Relaxed point defects in Ga2MgGeN4 (Pmn21)

Each is one defect in a periodic cell, named by the atoms that it adds and removes. Nearby atoms may have rearranged, and its site needn't be the most stable one. Unless it was free, the lattice is the bulk crystal's, which may come from another functional.

Ge in place of one Mg atom (Ga16Ge9Mg7N32, charge +2), relaxed in r2SCAN+rVV10:
64
Lattice="6.4625 5.4955 -5.1685 6.4625 -5.4955 -5.1685 -6.4625 5.4955 -5.1685" pbc="T T T"
N 6.465 4.65 -13.428
Ga 4.845 3.67 -12.924
Ga 8.086 3.671 -12.924
N 6.466 1.03 -11.072
N 4.689 3.639 -10.981
N 8.241 3.639 -10.981
N 1.707 9.135 -10.982
N 3.213 0.85 -10.859
N 9.719 0.85 -10.859
N 1.592 3.731 -10.935
N 3.237 6.34 -10.875
Mg 6.465 4.571 -10.392
Ga 1.599 1.801 -10.323
Ga 4.832 1.816 -10.336
Ga 8.099 1.816 -10.336
Ge 3.237 4.569 -10.308
Ga 1.66 7.33 -10.326
N 3.245 -1.044 -8.463
N 9.685 -1.044 -8.462
N 3.232 4.46 -8.454
N -1.504 1.839 -8.393
N 1.509 1.838 -8.394
N 4.957 1.833 -8.382
N 7.973 1.833 -8.382
N 0.002 4.664 -8.422
N -1.52 7.334 -8.398
N 1.524 7.334 -8.399
N 6.465 -0.844 -8.296
N 6.465 4.657 -8.306
Ga 4.869 -1.827 -7.791
Ga 8.06 -1.827 -7.792
Mg 3.23 0.902 -7.79
Ge 6.465 0.941 -7.787
Mg 9.7 0.902 -7.79
Ga 4.869 3.67 -7.759
Ga 8.06 3.669 -7.76
Mg 3.239 6.404 -7.769
Ge 0.003 6.5 -7.766
Ge 0.003 0.955 -7.733
Ga -1.638 3.641 -7.748
Ga 1.643 3.641 -7.749
N 6.465 -4.465 -5.886
N 0.003 1.036 -5.867
N 4.877 -1.763 -5.765
N 6.465 0.901 -5.838
N 4.761 3.641 -5.813
N -1.71 3.671 -5.822
N 1.715 3.671 -5.822
N 3.232 0.845 -5.706
Ga 4.87 -3.694 -5.154
Ge 6.466 -0.885 -5.174
Ga -1.61 1.836 -5.165
Ga 1.616 1.836 -5.166
Ga 4.808 1.836 -5.157
Ge -3.238 4.535 -5.17
Ge 3.243 4.535 -5.17
Mg 0.002 4.594 -5.195
Mg 6.465 4.587 -5.181
Ge 3.231 -0.926 -5.14
N 3.236 -1.036 -3.286
N -1.513 1.846 -3.215
N 1.518 1.845 -3.215
Mg 3.228 0.908 -2.601
Ge 0.002 0.953 -2.591

Ge in place of one Mg atom (Ga16Ge9Mg7N32, charge +1, atomic moments summing to 0.7 μB), loosely relaxed in r2SCAN+rVV10:
64
Lattice="6.4625 5.4955 -5.1685 6.4625 -5.4955 -5.1685 -6.4625 5.4955 -5.1685" pbc="T T T"
N 6.465 4.667 -13.454
Ga 4.859 3.679 -12.925
Ga 8.072 3.679 -12.925
N 6.465 1.046 -11.031
N 1.744 3.669 -10.996
N 4.752 3.652 -10.98
N 8.179 3.652 -10.981
N 1.71 9.137 -10.979
N 3.228 0.84 -10.869
N 9.703 0.841 -10.869
N 3.24 6.337 -10.87
Mg 6.466 4.594 -10.368
Ga 1.621 1.807 -10.334
Ga 4.833 1.829 -10.33
Ga 8.097 1.829 -10.33
Ge 0.003 4.547 -10.33
Ge 3.272 4.553 -10.324
Ga 1.65 7.324 -10.324
N 3.229 -1.031 -8.471
N 9.701 -1.031 -8.472
N 3.241 4.464 -8.46
N -1.511 1.845 -8.396
N 1.516 1.845 -8.396
N 4.953 1.832 -8.38
N 7.977 1.832 -8.38
N -1.513 7.341 -8.389
N 1.517 7.341 -8.39
N 6.465 -0.85 -8.307
N 0.002 4.685 -8.279
N 6.465 4.66 -8.289
Ga 4.85 -1.832 -7.801
Ga 8.08 -1.832 -7.801
Mg 3.231 0.904 -7.782
Ge 6.465 0.938 -7.776
Mg 9.699 0.903 -7.783
Ga 4.868 3.667 -7.754
Ga 8.061 3.667 -7.754
Mg 3.234 6.406 -7.774
Ge 0.002 0.965 -7.748
Ga -1.637 3.655 -7.742
Ga 1.641 3.656 -7.743
Ge 0.002 6.5 -7.723
N 6.465 -4.46 -5.881
N 6.465 0.948 -5.854
N 0.003 1.04 -5.88
N 4.724 -1.825 -5.827
N 4.758 3.641 -5.81
N -1.717 3.662 -5.812
N 1.724 3.662 -5.812
N 3.229 0.842 -5.702
Ga 4.847 -3.688 -5.166
Ge 3.196 -0.942 -5.155
Ga -1.613 1.832 -5.172
Ga 1.618 1.832 -5.172
Ga 4.818 1.829 -5.156
Ge -3.238 4.535 -5.172
Ge 3.244 4.535 -5.172
Mg 0.003 4.594 -5.208
Mg 6.465 4.588 -5.195
N 3.226 -1.032 -3.291
N -1.512 1.835 -3.227
N 1.516 1.835 -3.228
Mg 3.232 0.911 -2.606
Ge 0.002 0.958 -2.586

Ge in place of one Ga atom (Ga39Ge21Mg20N80, charge +1), relaxed in r2SCAN+rVV10:
160
Lattice="12.925 0 0 6.4625 -5.4955 -10.3371 6.4625 10.991 -5.1685" pbc="T T T"
N 11.412 1.84 -13.565
N 14.438 1.842 -13.563
N 17.871 1.844 -13.564
N 20.899 1.844 -13.566
N 16.15 4.467 -13.631
N 22.619 4.46 -13.631
N 12.926 4.655 -13.464
N 19.384 4.657 -13.456
Mg 16.155 0.906 -12.951
Mg 22.617 0.911 -12.958
Mg 22.613 6.401 -12.95
Ge 12.924 0.962 -12.919
Ge 19.387 0.97 -12.92
Ga 11.311 3.662 -12.922
Ga 14.533 3.662 -12.917
Ga 17.779 3.669 -12.92
Ga 20.996 3.67 -12.923
Ge 12.908 6.443 -12.925
Mg 16.166 6.398 -12.938
Ge 19.388 6.455 -12.919
N 12.935 6.538 -11.064
N 8.184 -1.891 -10.964
N 11.206 -1.838 -10.981
N 14.646 -1.843 -10.98
N 17.674 -1.841 -10.979
N 12.924 1.038 -11.046
N 19.39 1.039 -11.048
N 11.208 3.652 -10.981
N 14.641 3.655 -10.979
N 17.669 3.656 -10.979
N 21.107 3.656 -10.98
N 19.388 6.534 -11.049
N 9.683 0.827 -10.875
N 16.156 0.837 -10.87
N 9.698 6.333 -10.872
N 16.153 6.335 -10.873
Mg 12.933 -0.902 -10.368
Mg 19.375 -0.891 -10.37
Mg 12.925 4.59 -10.366
Mg 19.388 4.59 -10.366
Ge 8.084 -3.665 -10.343
Ga 14.549 -3.667 -10.34
Ga 17.751 -3.654 -10.331
Ga 11.318 -3.65 -10.33
Ge 9.713 -0.955 -10.324
Ge 16.155 -0.96 -10.333
Ga 11.304 1.827 -10.337
Ga 14.546 1.828 -10.335
Ga 17.764 1.829 -10.336
Ga 21.007 1.834 -10.336
Ge 9.695 4.533 -10.334
Ge 16.155 4.532 -10.333
Ga 11.304 7.325 -10.342
Ga 14.551 7.322 -10.333
Ga 17.767 7.322 -10.338
Ga 21.012 7.321 -10.34
N 7.972 -3.652 -8.456
N 9.694 -1.039 -8.46
N 16.157 -1.04 -8.461
N 9.694 4.458 -8.462
N 16.155 4.459 -8.462
N 11.406 -3.655 -8.397
N 14.435 -3.656 -8.398
N 17.877 -3.653 -8.398
N 7.977 1.84 -8.394
N 11.41 1.839 -8.395
N 14.436 1.841 -8.391
N 17.874 1.84 -8.393
N 11.412 7.34 -8.399
N 14.436 7.338 -8.396
N 17.872 7.337 -8.397
N 20.899 7.336 -8.396
N 6.464 -0.838 -8.294
N 12.923 -0.839 -8.287
N 12.924 4.661 -8.286
N 19.386 4.658 -8.286
Ga 8.069 -1.804 -7.755
Ga 14.532 -1.828 -7.754
Ga 17.777 -1.822 -7.752
Mg 9.695 0.914 -7.777
Mg 16.155 0.906 -7.783
Ge 12.923 0.961 -7.75
Ga 8.071 3.671 -7.754
Ga 11.316 3.669 -7.755
Ga 14.532 3.671 -7.756
Ga 17.778 3.67 -7.754
Mg 9.693 6.401 -7.787
Mg 16.154 6.401 -7.782
Ge 19.385 6.457 -7.75
Ga 8.072 9.158 -7.759
Ga 11.315 9.166 -7.76
Ga 14.532 9.164 -7.754
Ga 17.77 9.16 -7.757
Ga 11.322 -1.827 -7.747
Ge 6.462 0.967 -7.75
Ge 12.922 6.46 -7.75
N 6.465 1.037 -5.878
N 12.925 1.036 -5.874
N 6.46 6.535 -5.878
N 12.918 6.544 -5.878
N 4.747 -1.839 -5.812
N 8.181 -1.848 -5.824
N 11.208 -1.841 -5.809
N 14.643 -1.841 -5.81
N 8.182 3.656 -5.81
N 11.209 3.655 -5.808
N 14.64 3.658 -5.808
N 17.669 3.656 -5.808
N 8.172 9.151 -5.813
N 11.195 9.173 -5.812
N 14.641 9.156 -5.812
N 17.667 9.153 -5.814
N 9.695 0.838 -5.699
N 16.158 0.838 -5.7
N 9.693 6.338 -5.704
N 16.153 6.335 -5.701
Ge 9.695 -0.963 -5.17
Ge 16.156 -0.963 -5.169
Mg 6.464 -0.905 -5.199
Mg 12.926 -0.908 -5.197
Ga 4.842 1.829 -5.172
Ga 8.087 1.83 -5.169
Ga 11.304 1.829 -5.17
Ga 14.551 1.828 -5.184
Ge 9.695 4.535 -5.167
Ge 16.155 4.536 -5.168
Mg 6.464 4.591 -5.201
Mg 12.922 4.598 -5.201
Ga 8.081 7.317 -5.169
Ga 11.297 7.33 -5.171
Ga 14.545 7.327 -5.172
Ga 17.763 7.321 -5.171
Ge 9.676 10.015 -5.158
Ge 16.155 10.027 -5.165
Mg 6.454 10.063 -5.2
Mg 12.925 10.085 -5.198
N 3.228 -1.037 -3.293
N 9.689 -1.039 -3.299
N 9.695 4.458 -3.293
N 16.153 4.458 -3.287
N 4.949 1.842 -3.224
N 7.976 1.841 -3.224
N 11.418 1.839 -3.214
N 14.445 1.841 -3.229
N 6.462 -0.837 -3.119
N 12.923 -0.834 -3.105
N 6.463 4.658 -3.118
N 12.928 4.659 -3.109
Mg 3.237 0.904 -2.643
Mg 9.691 0.903 -2.621
Ge 6.463 0.962 -2.585
Ge 12.935 0.963 -2.604
Ga 4.858 3.672 -2.593
Ga 8.072 3.67 -2.587
Ga 11.314 3.673 -2.587
Ga 14.531 3.669 -2.613
N 6.453 1.038 -0.709
N 12.974 1.06 -0.694
N 9.705 0.838 -0.538
N 3.178 0.869 -0.523

Ga in place of one Ge atom (Ga41Ge19Mg20N80, charge -1), relaxed in r2SCAN+rVV10:
160
Lattice="12.925 0 0 6.4625 -5.4955 -10.3371 6.4625 10.991 -5.1685" pbc="T T T"
N 11.403 1.818 -13.559
N 14.445 1.818 -13.559
N 17.873 1.839 -13.562
N 20.9 1.839 -13.562
N 16.154 4.452 -13.626
N 22.621 4.453 -13.627
N 12.924 4.596 -13.462
N 19.387 4.658 -13.45
Mg 16.158 0.902 -12.948
Mg 22.615 0.902 -12.948
Ge 12.924 0.955 -12.918
Ge 19.387 0.962 -12.918
Ga 11.337 3.664 -12.929
Ga 14.512 3.665 -12.929
Ga 17.775 3.669 -12.922
Ga 21 3.67 -12.923
Mg 16.136 6.404 -12.949
Mg 22.638 6.404 -12.949
Ga 12.924 6.451 -12.913
Ge 19.387 6.461 -12.917
N 8.182 -1.833 -10.986
N 11.206 -1.841 -10.975
N 14.645 -1.842 -10.975
N 17.668 -1.832 -10.986
N 12.926 1.034 -11.043
N 19.388 1.036 -11.044
N 11.203 3.649 -10.974
N 14.648 3.65 -10.975
N 17.674 3.656 -10.977
N 21.103 3.656 -10.978
N 12.926 6.53 -10.985
N 19.388 6.536 -11.044
N 9.693 0.841 -10.87
N 16.158 0.841 -10.869
N 9.694 6.335 -10.862
N 16.157 6.335 -10.862
Mg 12.926 -0.909 -10.364
Mg 19.388 -0.912 -10.357
Mg 12.926 4.602 -10.382
Mg 19.388 4.594 -10.368
Ga 8.085 -3.661 -10.312
Ga 11.296 -3.673 -10.334
Ga 14.556 -3.674 -10.335
Ga 17.765 -3.661 -10.312
Ge 9.692 -0.959 -10.329
Ge 16.159 -0.959 -10.329
Ga 11.303 1.829 -10.337
Ga 14.549 1.83 -10.338
Ga 17.766 1.829 -10.336
Ga 21.011 1.829 -10.337
Ge 9.697 4.535 -10.336
Ge 16.155 4.535 -10.336
Ga 11.325 7.319 -10.338
Ga 14.527 7.319 -10.338
Ga 17.761 7.323 -10.339
Ga 21.015 7.323 -10.339
N 9.7 -1.016 -8.459
N 16.148 -1.016 -8.459
N 9.693 4.459 -8.459
N 16.156 4.459 -8.46
N 11.409 -3.657 -8.391
N 14.44 -3.657 -8.391
N 8.017 -3.629 -8.408
N 17.832 -3.628 -8.408
N 7.975 1.847 -8.392
N 11.413 1.843 -8.391
N 14.437 1.844 -8.392
N 17.875 1.846 -8.392
N 11.405 7.344 -8.379
N 14.444 7.344 -8.379
N 17.874 7.34 -8.393
N 20.9 7.339 -8.393
N 6.462 -0.829 -8.28
N 12.924 -0.839 -8.284
N 12.925 4.658 -8.282
N 19.387 4.663 -8.286
Ga 8.074 -1.845 -7.76
Ga 11.31 -1.827 -7.754
Ga 14.539 -1.827 -7.755
Ga 17.775 -1.844 -7.76
Mg 9.693 0.913 -7.78
Mg 16.157 0.913 -7.78
Ga 8.071 3.672 -7.755
Ga 11.319 3.672 -7.756
Ga 14.531 3.673 -7.756
Ga 17.779 3.672 -7.755
Mg 9.693 6.405 -7.785
Mg 16.155 6.405 -7.785
Ge 12.924 6.464 -7.755
Ga 8.071 9.168 -7.75
Ga 17.779 9.169 -7.751
Ge 6.463 0.961 -7.748
Ge 12.925 0.961 -7.75
Ge 19.387 6.464 -7.749
Ga 11.313 9.167 -7.749
Ga 14.536 9.167 -7.749
N 6.464 1.041 -5.873
N 12.926 1.038 -5.878
N 6.461 6.532 -5.876
N 12.924 6.533 -5.876
N 4.743 -1.835 -5.806
N 8.184 -1.835 -5.807
N 11.21 -1.838 -5.808
N 14.642 -1.839 -5.809
N 8.18 3.655 -5.81
N 11.207 3.655 -5.809
N 14.644 3.654 -5.81
N 17.671 3.656 -5.81
N 8.18 9.15 -5.81
N 17.67 9.15 -5.81
N 11.208 9.153 -5.804
N 14.642 9.153 -5.804
N 9.696 0.841 -5.7
N 16.156 0.841 -5.7
N 9.691 6.333 -5.703
N 16.156 6.333 -5.703
Ge 9.692 -0.963 -5.166
Ge 16.16 -0.963 -5.166
Mg 6.464 -0.912 -5.205
Mg 12.926 -0.905 -5.198
Ga 4.841 1.827 -5.168
Ga 8.087 1.826 -5.167
Ga 11.305 1.827 -5.168
Ga 14.548 1.826 -5.167
Ge 9.693 4.535 -5.166
Ge 16.157 4.535 -5.166
Mg 6.463 4.59 -5.195
Mg 12.925 4.591 -5.203
Ga 8.083 7.325 -5.163
Ga 11.301 7.324 -5.172
Ga 14.546 7.324 -5.172
Ga 17.764 7.324 -5.164
Ge 9.692 10.032 -5.161
Ge 16.159 10.032 -5.161
Mg 6.463 10.094 -5.172
Mg 12.925 10.088 -5.194
N 3.229 -1.033 -3.292
N 9.695 -1.033 -3.292
N 9.693 4.456 -3.294
N 16.155 4.456 -3.294
N 4.949 1.84 -3.224
N 7.976 1.84 -3.224
N 11.413 1.843 -3.227
N 14.437 1.842 -3.227
N 6.462 -0.836 -3.117
N 12.925 -0.836 -3.119
N 6.462 4.648 -3.115
N 12.924 4.659 -3.123
Mg 3.228 0.907 -2.613
Mg 9.697 0.907 -2.614
Ge 6.462 0.961 -2.578
Ge 12.925 0.964 -2.573
Ga 4.851 3.666 -2.582
Ga 8.073 3.666 -2.581
Ga 11.316 3.669 -2.584
Ga 14.532 3.668 -2.584
N 6.463 1.04 -0.706
N 12.925 1.044 -0.709
N 3.232 0.835 -0.543
N 9.693 0.834 -0.543
